Relaxed surfaces of AlGe2Zr3Se3 (Pmmn)

Miller indices refer to the conventional cell with roughly a = 11.2 Å, b = 3.7 Å, c = 8.4 Å. A slab's termination, or an adsorbate's site, needn't be the most stable one. Unless it was free, the lattice is the bulk crystal's, which may come from another functional.

A (001) slab (4 Al, 8 Ge, 12 Se and 12 Zr atoms), relaxed in r2SCAN:
36
Lattice="3.7008 0 0 0 11.1209 0 0 0 29.8671" pbc="T T F"
Se 0.925 0.926 7.428
Se 0.925 4.634 7.428
Se 0.925 8.341 7.467
Zr 2.776 2.78 8.44
Zr 2.776 6.47 8.48
Zr 2.776 10.211 8.48
Ge 2.776 0.954 10.709
Al 0.925 2.78 10.697
Ge 2.776 4.606 10.709
Ge 0.925 6.512 10.711
Al 2.776 8.341 10.719
Ge 0.925 10.169 10.711
Zr 0.925 0.907 12.95
Zr 0.925 4.653 12.95
Zr 0.925 8.341 12.982
Se 2.776 2.78 13.884
Se 2.776 6.494 13.916
Se 2.776 10.187 13.916
Se 0.925 0.933 15.951
Se 0.925 4.627 15.951
Se 0.925 8.341 15.983
Zr 2.776 2.78 16.885
Zr 2.776 6.468 16.917
Zr 2.776 10.214 16.917
Al 0.925 2.78 19.148
Ge 2.776 0.952 19.156
Ge 2.776 4.609 19.156
Ge 0.925 6.515 19.158
Al 2.776 8.341 19.171
Ge 0.925 10.166 19.158
Zr 0.925 0.909 21.387
Zr 0.925 4.651 21.387
Zr 0.925 8.341 21.427
Se 2.776 2.78 22.4
Se 2.776 6.486 22.439
Se 2.776 10.195 22.439

A (311) slab (10 Al, 20 Ge, 30 Se and 30 Zr atoms), relaxed in r2SCAN:
90
Lattice="9.2301 0 0 4.4515 15.0706 0 0 0 26.2071" pbc="T T F"
Se 1.787 0.84 7.592
Se 3.197 5.88 7.59
Se 4.755 10.9 7.595
Zr 3.198 8.626 7.841
Zr 1.745 3.562 7.864
Zr 4.763 13.631 7.874
Ge 7.382 0.497 8.009
Ge 8.178 3.079 7.985
Ge 10.418 10.56 7.993
Al 8.78 5.587 8.121
Ge 9.606 8.123 8.059
Al 11.061 13.088 8.088
Se 4.472 2.783 8.281
Se 5.959 7.795 8.267
Se 7.495 12.825 8.289
Zr 5.938 5.071 8.739
Zr 7.504 10.064 8.715
Zr 4.512 0.065 8.775
Zr 9.465 1.287 10.008
Zr 10.922 6.343 10.031
Zr 12.475 11.351 10.032
Se 1.823 3.566 10.423
Se 3.329 8.584 10.406
Se 4.822 13.608 10.424
Al 7.401 3.298 10.48
Al 9.641 10.822 10.499
Ge 6.653 0.789 10.56
Ge 8.083 5.798 10.599
Ge 8.866 8.34 10.575
Ge 10.338 13.333 10.578
Se 2.961 0.511 10.903
Se 4.424 5.526 10.888
Se 5.958 10.543 10.877
Zr 4.558 2.77 11.144
Zr 6.051 7.771 11.147
Zr 7.55 12.814 11.169
Zr 10.928 9.083 12.545
Zr 9.405 4.075 12.563
Zr 12.375 14.089 12.553
Se 9.534 1.288 12.792
Se 11.04 6.316 12.797
Se 12.534 11.328 12.791
Al 5.893 1.012 13.098
Ge 6.644 3.495 13.058
Ge 7.365 6.053 13.149
Al 8.116 8.536 13.109
Ge 8.866 11.031 13.061
Ge 9.595 13.588 13.146
Se 2.969 3.232 13.41
Se 4.475 8.26 13.416
Se 5.926 13.291 13.416
Zr 4.603 5.473 13.644
Zr 3.081 0.465 13.663
Zr 6.086 10.53 13.654
Zr 10.91 11.805 15.038
Zr 7.957 1.777 15.06
Zr 9.451 6.778 15.063
Se 9.584 4.022 15.319
Se 11.048 9.037 15.305
Se 12.502 14.076 15.33
Ge 5.143 1.208 15.632
Ge 5.926 3.75 15.608
Ge 7.356 8.759 15.647
Ge 8.122 11.286 15.629
Al 6.608 6.251 15.727
Al 8.819 13.797 15.708
Se 1.449 0.964 15.801
Se 2.955 5.983 15.785
Se 4.408 11.011 15.783
Zr 3.087 3.206 16.177
Zr 4.543 8.261 16.199
Zr 5.985 13.268 16.175
Zr 9.496 9.483 17.433
Zr 8.07 4.478 17.468
Zr 10.956 14.555 17.492
Se 8.05 1.754 17.94
Se 9.536 6.765 17.926
Se 10.965 11.793 17.919
Ge 4.403 1.426 18.149
Al 5.229 3.961 18.086
Al 7.399 11.531 18.119
Ge 5.831 6.469 18.222
Ge 6.626 9.051 18.199
Ge 8.043 14.059 18.215
Zr 3.034 5.987 18.343
Zr 4.467 10.988 18.333
Zr 1.58 0.923 18.366
Se 1.582 3.668 18.617
Se 2.992 8.708 18.615
Se 4.475 13.719 18.612

A (310) slab (8 Al, 16 Ge, 24 Se and 24 Zr atoms), relaxed in r2SCAN with the first 36 atoms held:
72
Lattice="8.4557 0 0 0 15.7143 0 0 0 24.1999" pbc="T T F"
Al 8.45 5.249 10.139
Ge 0.002 7.848 10.119
Al 0.006 13.106 10.139
Ge 8.453 15.706 10.119
Ge 0.002 2.649 10.158
Ge 8.453 10.507 10.158
Zr 2.244 1.309 11.434
Se 3.177 3.942 11.448
Zr 6.181 3.942 11.448
Se 5.25 6.556 11.443
Zr 6.211 9.166 11.434
Zr 2.274 11.799 11.448
Se 5.279 11.799 11.448
Se 3.206 14.413 11.443
Se 5.25 1.327 11.453
Zr 2.244 6.574 11.462
Se 3.206 9.184 11.453
Zr 6.211 14.432 11.462
Ge 0.002 5.234 12.738
Ge 8.453 13.091 12.738
Ge 0.002 0.035 12.777
Al 8.45 2.634 12.758
Ge 8.453 7.892 12.777
Al 0.006 10.491 12.758
Se 3.177 1.327 14.067
Zr 6.181 1.327 14.067
Se 5.25 3.941 14.062
Zr 2.244 3.96 14.081
Se 3.206 6.57 14.072
Zr 6.211 6.551 14.053
Zr 2.274 9.184 14.067
Se 5.279 9.184 14.067
Se 3.206 11.798 14.062
Zr 6.211 11.817 14.081
Zr 2.244 14.408 14.053
Se 5.25 14.427 14.072
Ge 8.001 5.045 7.493
Ge 0.455 12.902 7.493
Ge 0.002 2.594 7.615
Ge 8.453 10.451 7.615
Al 0.893 6.978 7.844
Al 7.563 14.835 7.844
Se 3.143 1.264 8.668
Se 5.144 3.938 8.743
Se 3.204 6.552 8.732
Se 5.312 9.121 8.668
Se 3.312 11.795 8.743
Se 5.251 14.409 8.732
Zr 6.136 1.384 8.944
Zr 2.205 3.89 8.87
Zr 2.32 9.241 8.944
Zr 6.251 11.747 8.87
Zr 6.128 6.499 8.962
Zr 2.327 14.357 8.962
Al 8.45 0.023 15.463
Ge 0.015 2.615 15.53
Ge 0.019 5.297 15.546
Al 0.005 7.88 15.463
Ge 8.441 10.472 15.53
Ge 8.437 13.154 15.546
Zr 6.15 3.954 16.438
Zr 2.306 11.811 16.438
Zr 2.398 1.355 16.465
Zr 2.407 6.546 16.47
Zr 6.058 9.212 16.465
Zr 6.049 14.403 16.47
Se 5.383 1.323 16.905
Se 3.145 3.948 16.894
Se 5.396 6.578 16.887
Se 3.072 9.18 16.905
Se 5.311 11.805 16.894
Se 3.06 14.435 16.887

A (310) slab (8 Al, 16 Ge, 24 Se and 24 Zr atoms), relaxed in r2SCAN:
72
Lattice="8.4557 0 0 0 15.7143 0 0 0 25.5152" pbc="T T F"
Ge 8.244 15.487 7.545
Al 0.796 1.984 7.814
Ge 0.088 5.74 7.906
Se 5.391 9.201 8.644
Se 3.09 11.821 8.599
Se 3.188 1.383 8.727
Se 5.366 3.923 8.664
Se 3.261 6.65 8.682
Se 5.201 14.387 8.7
Zr 6.206 1.247 8.916
Zr 2.209 14.506 8.901
Zr 2.303 4.094 8.979
Zr 6.157 6.509 9.016
Zr 2.473 9.231 9.078
Zr 6.054 11.81 9.095
Ge 0.012 10.472 9.95
Al 0.054 7.883 10.036
Ge 8.404 13.107 9.981
Al 8.434 0.019 10.089
Ge 8.443 2.646 10.208
Ge 0.01 5.257 10.313
Se 5.239 1.338 11.445
Zr 2.259 1.353 11.439
Zr 2.305 6.575 11.447
Zr 6.25 9.193 11.408
Zr 2.214 11.803 11.394
Se 3.151 14.424 11.434
Zr 6.135 14.453 11.419
Zr 6.213 3.941 11.459
Se 3.236 3.969 11.49
Se 5.301 6.577 11.52
Se 3.23 9.199 11.514
Se 5.213 11.806 11.498
Al 8.416 13.107 12.607
Ge 8.439 0.005 12.723
Ge 0.005 7.866 12.743
Ge 0.017 2.662 12.792
Ge 8.45 10.515 12.772
Al 0.04 5.274 12.908
Se 3.243 6.575 14.017
Se 5.225 9.182 14.001
Se 3.154 11.804 13.995
Se 5.219 14.413 14.025
Se 3.217 1.328 14.07
Zr 6.197 1.314 14.077
Zr 2.321 3.928 14.096
Se 5.305 3.957 14.082
Zr 6.242 6.578 14.122
Zr 2.205 9.188 14.107
Zr 6.15 11.806 14.068
Zr 2.242 14.44 14.056
Ge 8.445 13.124 15.202
Ge 0.013 0.021 15.307
Al 0.022 2.648 15.426
Ge 0.052 5.274 15.534
Al 8.401 10.498 15.479
Ge 8.444 7.909 15.565
Zr 2.401 6.571 16.42
Zr 5.983 9.15 16.437
Zr 2.299 11.872 16.499
Zr 6.152 14.287 16.536
Zr 2.25 1.42 16.599
Zr 6.247 3.875 16.614
Se 5.268 1.284 16.788
Se 3.255 3.994 16.816
Se 5.195 11.732 16.834
Se 5.365 6.56 16.917
Se 3.065 9.18 16.871
Se 3.09 14.458 16.851
Ge 8.368 12.641 17.61
Al 7.66 0.683 17.701
Ge 0.212 2.894 17.97

A (211) slab (8 Al, 16 Ge, 24 Se and 24 Zr atoms), relaxed in r2SCAN:
72
Lattice="9.2301 0 0 2.9677 13.025 0 0 0 26.8029" pbc="T T F"
Se 1.869 1.91 7.4
Ge 7.276 1.616 7.728
Zr 3.352 12.807 7.994
Se 3.305 10.049 8.285
Al 9.624 12.266 8.407
Zr 4.447 1.237 8.646
Se 6.028 11.975 8.617
Ge 8.961 9.803 8.754
Zr 10.979 7.87 8.959
Se 1.753 5.16 9.226
Ge 8.145 7.428 9.269
Zr 9.452 2.809 9.514
Se 4.487 7.135 9.541
Zr 6.043 9.407 9.566
Al 7.326 4.975 9.704
Ge 6.579 2.519 10.073
Se 0.35 0.225 10.503
Zr 4.464 4.592 10.52
Se 2.943 2.271 10.598
Zr 11.002 10.923 10.6
Ge 8.836 12.98 10.766
Al 8.169 10.516 11.165
Zr 6.062 12.591 11.424
Zr 9.453 6.019 11.497
Se 11.099 8.298 11.495
Se 4.484 10.309 11.589
Ge 7.401 8.096 11.711
Ge 6.628 5.594 12.14
Se 9.518 3.365 12.259
Zr 4.585 7.636 12.383
Zr 7.909 1.097 12.49
Al 5.876 3.163 12.629
Se 2.944 5.405 12.574
Ge 5.144 0.728 13.186
Zr 3.067 2.72 13.314
Se 11.062 11.459 13.296
Se 1.463 0.471 13.507
Zr 9.458 9.21 13.489
Ge 7.38 11.202 13.617
Se 9.581 6.525 14.229
Al 6.649 8.768 14.174
Zr 4.616 10.833 14.313
Zr 7.94 4.294 14.42
Se 3.007 8.566 14.544
Ge 5.897 6.336 14.662
Ge 5.124 3.834 15.092
Se 8.041 1.621 15.214
Se 1.426 3.632 15.308
Zr 3.072 5.911 15.306
Zr 9.431 12.364 15.379
Al 4.356 1.415 15.638
Ge 6.656 11.975 16.036
Zr 1.523 1.007 16.203
Se 9.582 9.659 16.205
Zr 8.061 7.338 16.283
Se 2.945 11.705 16.3
Ge 5.946 9.412 16.73
Al 5.199 6.955 17.099
Zr 6.482 2.523 17.237
Se 8.038 4.795 17.262
Zr 3.073 9.121 17.289
Ge 4.38 4.502 17.534
Se 10.771 6.77 17.577
Zr 1.546 4.061 17.844
Ge 3.564 2.127 18.049
Zr 8.078 10.694 18.157
Se 9.465 12.981 18.186
Al 5.868 12.689 18.396
Se 9.219 1.882 18.518
Zr 2.91 12.149 18.809
Ge 5.248 10.314 19.075
Se 10.655 10.021 19.402

A (110) slab (6 Al, 12 Ge, 18 Se and 18 Zr atoms), relaxed in r2SCAN:
54
Lattice="8.4557 0 0 0 11.7205 0 0 0 25.5345" pbc="T T F"
Se 3.168 3.455 7.936
Se 5.338 9.345 7.95
Al 7.688 1.282 8.061
Zr 5.924 3.496 8.379
Zr 2.653 9.336 8.448
Ge 0.496 10.986 8.359
Ge 8.126 5.303 8.542
Se 3.119 6.905 9.117
Se 5.276 1.053 9.211
Zr 2.387 1.285 9.363
Zr 6.063 7.118 9.386
Ge 8.419 3.032 9.816
Ge 0.044 8.803 9.828
Zr 2.211 4.655 10.348
Zr 6.256 10.507 10.394
Se 5.149 4.743 10.512
Se 3.334 10.608 10.533
Al 0.062 0.556 10.887
Al 8.418 6.415 10.884
Zr 6.212 2.345 11.583
Se 3.207 2.384 11.626
Zr 2.235 8.192 11.586
Se 5.258 8.227 11.635
Ge 8.444 4.156 12.216
Ge 0.025 10 12.16
Zr 2.266 0.027 12.758
Se 5.337 0.015 12.783
Se 3.119 5.863 12.752
Zr 6.19 5.85 12.777
Ge 0.012 1.722 13.319
Ge 8.431 7.598 13.374
Se 5.248 3.494 13.909
Se 3.197 9.371 13.899
Zr 6.22 9.406 13.949
Zr 2.244 3.533 13.952
Al 8.394 5.321 14.647
Al 0.038 11.184 14.651
Se 3.306 1.134 15.022
Se 5.121 6.991 15.001
Zr 2.2 7.091 15.14
Zr 6.245 1.223 15.187
Ge 0.036 2.846 15.718
Ge 8.412 8.795 15.707
Zr 2.393 10.48 16.149
Zr 6.068 4.593 16.172
Se 3.179 4.824 16.324
Se 5.336 10.693 16.417
Ge 0.33 0.575 16.993
Zr 5.803 8.262 17.086
Zr 2.532 2.382 17.156
Ge 7.959 6.612 17.176
Al 0.768 4.596 17.474
Se 5.287 2.423 17.598
Se 3.118 8.253 17.585

A (401) slab (8 Al, 16 Ge, 24 Se and 24 Zr atoms), relaxed in r2SCAN:
72
Lattice="3.7008 0 0 0 35.6041 0 0 0 27.071" pbc="T T F"
Se 2.776 2.71 7.521
Se 2.776 29.26 8.329
Al 2.776 34.599 8.303
Zr 2.776 5.212 8.762
Zr 0.925 1.292 9
Ge 0.925 7.304 9.057
Se 2.776 20.109 9.092
Ge 2.776 25.471 9.09
Zr 2.776 31.775 9.565
Ge 2.776 16.274 9.833
Zr 0.925 27.777 9.757
Se 2.776 11.039 9.903
Ge 0.925 33.921 9.937
Se 0.925 3.905 10.189
Zr 2.776 22.752 10.257
Zr 0.925 18.669 10.535
Al 2.776 7.213 10.793
Al 0.925 24.956 10.773
Se 0.925 30.411 10.959
Se 2.776 1.426 11.099
Zr 2.776 13.645 11.069
Zr 0.925 9.538 11.294
Ge 0.925 15.877 11.576
Se 0.925 21.378 11.655
Se 2.776 27.938 11.881
Ge 2.776 33.402 11.91
Zr 2.776 4.345 12.186
Se 0.925 12.278 12.495
Zr 0.925 35.545 12.537
Ge 0.925 6.556 12.613
Se 2.776 18.914 12.617
Ge 2.776 24.398 12.603
Zr 2.776 30.717 12.986
Se 2.776 9.728 13.413
Al 2.776 15.335 13.404
Zr 0.925 26.487 13.374
Se 0.925 2.864 13.658
Zr 2.776 21.709 13.697
Al 0.925 32.861 13.667
Zr 0.925 17.479 14.085
Ge 2.776 6.036 14.458
Zr 2.776 12.651 14.534
Ge 0.925 23.798 14.468
Se 0.925 29.282 14.454
Se 2.776 0.314 14.576
Zr 0.925 8.247 14.885
Ge 0.925 14.794 15.161
Se 0.925 20.258 15.19
Se 2.776 26.818 15.416
Ge 2.776 32.319 15.495
Zr 2.776 3.054 15.777
Se 0.925 11.166 15.972
Zr 0.925 34.551 16.002
Se 2.776 17.784 16.112
Al 0.925 5.379 16.278
Al 2.776 23.24 16.298
Zr 2.776 29.527 16.536
Zr 0.925 25.444 16.814
Se 2.776 8.687 16.882
Ge 2.776 14.275 17.134
Se 0.925 1.553 17.168
Ge 0.925 31.921 17.238
Zr 2.776 20.418 17.314
Zr 0.925 16.421 17.506
Ge 2.776 5.288 18.014
Ge 0.925 22.725 17.981
Se 0.925 28.087 17.979
Zr 2.776 11.3 18.071
Zr 0.925 7.379 18.309
Se 0.925 18.936 18.742
Al 0.925 13.597 18.768
Se 0.925 9.882 19.55

A (301) slab (6 Al, 12 Ge, 18 Se and 18 Zr atoms), relaxed in r2SCAN:
54
Lattice="3.7008 0 0 0 27.6977 0 0 0 24.3315" pbc="T T F"
Se 2.776 8.889 7.381
Se 2.776 18.309 7.496
Se 2.776 27.325 7.456
Ge 2.776 5.014 7.834
Al 2.776 14.453 7.843
Ge 2.776 23.443 7.895
Zr 0.925 7.275 8.675
Zr 0.925 16.68 8.744
Zr 2.776 2.194 8.806
Zr 2.776 11.347 8.784
Zr 0.925 25.778 8.783
Zr 2.776 20.75 8.926
Ge 0.925 13.463 9.295
Al 0.925 4.362 9.473
Ge 0.925 22.915 9.61
Se 0.925 0.705 10.097
Se 0.925 9.846 10.054
Se 0.925 19.235 10.233
Se 2.776 7.27 10.796
Se 2.776 16.534 10.813
Se 2.776 25.851 10.88
Ge 2.776 12.747 11.247
Ge 2.776 3.653 11.259
Al 2.776 22.205 11.394
Zr 0.925 14.828 12.027
Zr 2.776 9.965 12.097
Zr 2.776 0.871 12.154
Zr 0.925 5.687 12.177
Zr 0.925 24.29 12.234
Zr 2.776 19.428 12.305
Al 0.925 12.051 12.938
Ge 0.925 2.905 13.072
Ge 0.925 21.508 13.084
Se 0.925 8.405 13.451
Se 0.925 17.722 13.518
Se 0.925 26.986 13.535
Se 2.776 15.021 14.099
Se 2.776 5.853 14.235
Se 2.776 24.41 14.278
Ge 2.776 11.341 14.722
Al 2.776 2.196 14.859
Ge 2.776 20.793 15.037
Zr 0.925 13.506 15.406
Zr 0.925 4.364 15.526
Zr 2.776 8.477 15.549
Zr 0.925 22.908 15.547
Zr 2.776 17.576 15.587
Zr 2.776 26.98 15.657
Ge 0.925 10.813 16.437
Ge 0.925 1.544 16.498
Al 0.925 19.802 16.488
Se 0.925 15.947 16.836
Se 0.925 6.931 16.876
Se 0.925 25.367 16.95

A (011) slab (8 Al, 16 Ge, 24 Se and 24 Zr atoms), relaxed in r2SCAN:
72
Lattice="9.2301 0 0 0 11.1209 0 0 0 27.7089" pbc="T T F"
Se 1.917 0.925 7.448
Se 1.917 4.636 7.448
Se 1.879 8.341 7.428
Ge 7.242 0.745 7.795
Ge 7.242 4.815 7.795
Al 7.204 8.341 7.922
Zr 0.299 6.478 8.731
Zr 0.299 10.203 8.731
Zr 4.483 0.917 8.822
Zr 0.396 2.78 8.753
Zr 4.483 4.643 8.822
Zr 4.366 8.341 8.822
Al 6.692 2.78 9.364
Ge 6.547 6.459 9.581
Ge 6.547 10.223 9.581
Se 2.958 2.78 10.092
Se 2.911 6.479 10.085
Se 2.911 10.203 10.085
Se 0.328 0.929 10.842
Se 0.328 4.632 10.842
Se 0.302 8.341 10.835
Ge 5.887 0.997 11.284
Ge 5.887 4.564 11.284
Al 5.89 8.341 11.29
Zr 3.081 0.906 12.142
Zr 3.081 4.655 12.142
Zr 3.06 8.341 12.113
Zr 7.968 2.78 12.187
Zr 7.946 6.47 12.197
Zr 7.946 10.211 12.197
Al 5.137 2.78 13.033
Ge 5.161 6.494 12.995
Ge 5.161 10.187 12.995
Se 1.484 2.78 13.443
Se 1.462 6.498 13.441
Se 1.462 10.184 13.441
Se 8.095 0.937 14.268
Se 8.095 4.623 14.268
Se 8.073 8.341 14.266
Ge 4.396 0.933 14.714
Ge 4.396 4.627 14.714
Al 4.42 8.341 14.676
Zr 1.611 0.909 15.512
Zr 1.611 4.651 15.512
Zr 1.589 8.341 15.522
Zr 6.497 2.78 15.596
Zr 6.476 6.466 15.567
Zr 6.476 10.215 15.567
Al 3.667 2.78 16.419
Ge 3.67 6.557 16.424
Ge 3.67 10.124 16.424
Se 0.025 2.78 16.874
Se -0.001 6.489 16.867
Se -0.001 10.192 16.867
Se 6.646 0.918 17.624
Se 6.646 4.642 17.624
Se 6.599 8.341 17.617
Ge 3.01 0.898 18.128
Ge 3.01 4.662 18.128
Al 2.865 8.341 18.345
Zr 5.191 2.78 18.887
Zr 5.075 6.477 18.887
Zr 5.075 10.204 18.887
Zr 0.028 0.918 18.978
Zr 0.028 4.643 18.978
Zr 9.161 8.341 18.955
Al 2.353 2.78 19.787
Ge 2.315 6.306 19.914
Ge 2.315 10.375 19.914
Se 7.678 2.78 20.281
Se 7.64 6.485 20.261
Se 7.64 10.196 20.261

A (210) slab (8 Al, 16 Ge, 24 Se and 24 Zr atoms), relaxed in r2SCAN:
72
Lattice="8.4557 0 0 0 13.3588 0 0 0 26.8405" pbc="T T F"
Se 3.24 0.255 7.332
Ge 0.066 7.399 7.738
Se 5.45 10.876 7.831
Zr 5.961 0.063 7.856
Zr 2.544 11.194 8.227
Ge 8.065 1.769 8.346
Al 0.683 3.927 8.323
Se 3.215 8.541 8.374
Zr 6.172 8.421 8.722
Ge 0.04 12.501 8.764
Se 5.329 5.855 8.898
Zr 2.253 6.1 9.134
Se 3.102 3.389 9.416
Al 0.08 9.995 9.41
Zr 6.099 3.391 9.738
Zr 2.207 0.797 9.958
Se 5.146 0.829 10.166
Ge 0.001 7.491 10.199
Ge 8.402 4.896 10.649
Se 3.247 11.602 10.644
Zr 6.243 11.561 10.558
Al 8.403 2.289 10.993
Zr 2.306 9.008 11.117
Se 5.282 9.016 11.157
Ge 0.006 13.116 11.542
Zr 6.193 6.432 11.641
Se 3.214 6.453 11.634
Zr 2.232 3.881 12.073
Ge 0.018 10.518 12.069
Se 5.23 3.888 12.189
Se 3.138 1.31 12.607
Zr 6.184 1.311 12.672
Al 0.013 8.005 12.733
Ge 8.449 5.447 13.212
Zr 2.224 12.077 13.169
Se 5.264 12.102 13.156
Ge 0.007 2.816 13.628
Se 3.192 9.52 13.684
Zr 6.231 9.545 13.671
Al 8.442 0.258 14.107
Zr 2.272 6.952 14.168
Se 5.318 6.953 14.233
Se 3.226 4.376 14.652
Zr 6.224 4.382 14.768
Ge 8.438 11.104 14.772
Zr 2.263 1.831 15.199
Se 5.241 1.81 15.207
Ge 8.45 8.506 15.299
Se 3.174 12.606 15.684
Zr 6.15 12.614 15.723
Al 0.053 5.974 15.847
Ge 0.054 3.367 16.192
Se 5.208 10.02 16.196
Zr 2.213 10.061 16.282
Ge -0.001 0.773 16.642
Se 3.309 7.434 16.674
Zr 6.248 7.467 16.882
Zr 2.356 4.873 17.102
Se 5.354 4.874 17.424
Al 8.376 11.627 17.431
Zr 6.203 2.164 17.707
Se 3.126 2.408 17.942
Ge 8.416 9.121 18.077
Zr 2.283 13.201 18.118
Al 7.773 4.337 18.518
Ge 0.391 6.494 18.494
Se 5.241 13.081 18.466
Zr 5.912 10.428 18.614
Zr 2.495 8.2 18.985
Se 3.006 10.746 19.009
Ge 8.39 0.864 19.103
Se 5.215 8.009 19.508
